Relaxed structures from a DFT study of Rh on Al's site in Al (Fm-3m)

They can include metastable forms and reference structures, such as a clean host or a free molecule. Learned potentials proposed many of the starting structures, and made any amorphous part.

A periodic cell (Al215Rh), relaxed in r2SCAN:
216
Lattice="0 11.9864 11.9864 11.9864 0 11.9864 11.9864 11.9864 0" pbc="T T T"
Rh 0 0 0
Al 1.957 1.957 0
Al 3.993 3.993 0
Al 5.993 5.993 0
Al 7.994 7.994 0
Al 10.029 10.029 0
Al 1.957 0 1.957
Al 0 1.957 1.957
Al 5.991 3.996 2
Al 3.996 5.991 2
Al 7.991 5.995 2
Al 5.995 7.991 2
Al 11.986 10.029 1.957
Al 10.029 11.986 1.957
Al 3.993 0 3.993
Al 5.991 2 3.996
Al 0 3.993 3.993
Al 3.989 3.989 3.989
Al 7.99 3.996 3.996
Al 2 5.991 3.996
Al 5.993 5.993 3.999
Al 9.986 5.995 3.996
Al 3.996 7.99 3.996
Al 7.997 7.997 3.989
Al 11.986 7.994 3.993
Al 5.995 9.986 3.996
Al 10.002 10.002 3.976
Al 13.97 10.002 3.976
Al 7.994 11.986 3.993
Al 11.986 11.986 4.019
Al 10.002 13.97 3.976
Al 13.97 13.97 3.976
Al 5.993 0 5.993
Al 3.996 2 5.991
Al 7.991 2 5.995
Al 2 3.996 5.991
Al 5.993 3.999 5.993
Al 9.986 3.996 5.995
Al 0 5.993 5.993
Al 3.999 5.993 5.993
Al 7.987 5.993 5.993
Al 11.986 5.993 5.993
Al 2 7.991 5.995
Al 5.993 7.987 5.993
Al 9.986 7.991 5.991
Al 3.996 9.986 5.995
Al 7.991 9.986 5.991
Al 11.986 9.987 5.996
Al 5.993 11.986 5.993
Al 9.987 11.986 5.996
Al 13.986 11.986 5.996
Al 11.986 13.986 5.996
Al 7.994 0 7.994
Al 5.995 2 7.991
Al 3.996 3.996 7.99
Al 7.997 3.989 7.997
Al 11.986 3.993 7.994
Al 2 5.995 7.991
Al 5.993 5.993 7.987
Al 9.986 5.991 7.991
Al 0 7.994 7.994
Al 3.989 7.997 7.997
Al 7.99 7.99 7.99
Al 11.986 7.988 7.988
Al 5.991 9.986 7.991
Al 9.988 9.988 7.988
Al 13.985 9.988 7.988
Al 3.993 11.986 7.994
Al 7.988 11.986 7.988
Al 11.986 11.986 7.991
Al 15.985 11.986 7.988
Al 9.988 13.985 7.988
Al 13.985 13.985 7.988
Al 11.986 15.985 7.988
Al 10.029 0 10.029
Al 11.986 1.957 10.029
Al 5.995 3.996 9.986
Al 10.002 3.976 10.002
Al 13.97 3.976 10.002
Al 3.996 5.995 9.986
Al 7.991 5.991 9.986
Al 11.986 5.996 9.987
Al 5.991 7.991 9.986
Al 9.988 7.988 9.988
Al 13.985 7.988 9.988
Al 0 10.029 10.029
Al 3.976 10.002 10.002
Al 7.988 9.988 9.988
Al 11.986 9.988 9.988
Al 15.985 9.988 9.988
Al 19.996 10.002 10.002
Al 1.957 11.986 10.029
Al 5.996 11.986 9.987
Al 9.988 11.986 9.988
Al 13.985 11.986 9.988
Al 17.977 11.986 9.987
Al 3.976 13.97 10.002
Al 7.988 13.985 9.988
Al 11.986 13.985 9.988
Al 15.985 13.985 9.988
Al 19.996 13.97 10.002
Al 9.988 15.985 9.988
Al 13.985 15.985 9.988
Al 11.986 17.977 9.987
Al 10.002 19.996 10.002
Al 13.97 19.996 10.002
Al 10.029 1.957 11.986
Al 7.994 3.993 11.986
Al 11.986 4.019 11.986
Al 5.993 5.993 11.986
Al 9.987 5.996 11.986
Al 13.986 5.996 11.986
Al 3.993 7.994 11.986
Al 7.988 7.988 11.986
Al 11.986 7.991 11.986
Al 15.985 7.988 11.986
Al 1.957 10.029 11.986
Al 5.996 9.987 11.986
Al 9.988 9.988 11.986
Al 13.985 9.988 11.986
Al 17.977 9.987 11.986
Al 4.019 11.986 11.986
Al 7.991 11.986 11.986
Al 11.986 11.986 11.986
Al 15.982 11.986 11.986
Al 19.954 11.986 11.986
Al 5.996 13.986 11.986
Al 9.988 13.985 11.986
Al 13.985 13.985 11.986
Al 17.977 13.986 11.986
Al 7.988 15.985 11.986
Al 11.986 15.982 11.986
Al 15.985 15.985 11.986
Al 9.987 17.977 11.986
Al 13.986 17.977 11.986
Al 11.986 19.954 11.986
Al 10.002 3.976 13.97
Al 13.97 3.976 13.97
Al 11.986 5.996 13.986
Al 9.988 7.988 13.985
Al 13.985 7.988 13.985
Al 3.976 10.002 13.97
Al 7.988 9.988 13.985
Al 11.986 9.988 13.985
Al 15.985 9.988 13.985
Al 19.996 10.002 13.97
Al 5.996 11.986 13.986
Al 9.988 11.986 13.985
Al 13.985 11.986 13.985
Al 17.977 11.986 13.986
Al 3.976 13.97 13.97
Al 7.988 13.985 13.985
Al 11.986 13.985 13.985
Al 15.985 13.985 13.985
Al 19.996 13.97 13.97
Al 9.988 15.985 13.985
Al 13.985 15.985 13.985
Al 17.982 15.982 13.987
Al 11.986 17.977 13.986
Al 15.982 17.982 13.987
Al 19.977 17.977 13.987
Al 10.002 19.996 13.97
Al 13.97 19.996 13.97
Al 17.977 19.977 13.987
Al 11.986 7.988 15.985
Al 9.988 9.988 15.985
Al 13.985 9.988 15.985
Al 7.988 11.986 15.985
Al 11.986 11.986 15.982
Al 15.985 11.986 15.985
Al 9.988 13.985 15.985
Al 13.985 13.985 15.985
Al 17.982 13.987 15.982
Al 11.986 15.985 15.985
Al 15.983 15.983 15.983
Al 19.984 15.975 15.975
Al 13.987 17.982 15.982
Al 17.98 17.98 15.986
Al 21.973 17.977 15.982
Al 15.975 19.984 15.975
Al 19.977 19.977 15.983
Al 17.977 21.973 15.982
Al 11.986 9.987 17.977
Al 9.987 11.986 17.977
Al 13.986 11.986 17.977
Al 11.986 13.986 17.977
Al 15.982 13.987 17.982
Al 19.977 13.987 17.977
Al 13.987 15.982 17.982
Al 17.98 15.986 17.98
Al 21.973 15.982 17.977
Al 15.986 17.98 17.98
Al 19.974 17.98 17.98
Al 13.987 19.977 17.977
Al 17.98 19.974 17.98
Al 21.973 19.977 17.982
Al 15.982 21.973 17.977
Al 19.977 21.973 17.982
Al 10.002 10.002 19.996
Al 13.97 10.002 19.996
Al 11.986 11.986 19.954
Al 10.002 13.97 19.996
Al 13.97 13.97 19.996
Al 17.977 13.987 19.977
Al 15.975 15.975 19.984
Al 19.977 15.983 19.977
Al 13.987 17.977 19.977
Al 17.98 17.98 19.974
Al 21.973 17.982 19.977
Al 15.983 19.977 19.977
Al 19.984 19.984 19.984
Al 17.982 21.973 19.977
Al 17.977 15.982 21.973
Al 15.982 17.977 21.973
Al 19.977 17.982 21.973
Al 17.982 19.977 21.973
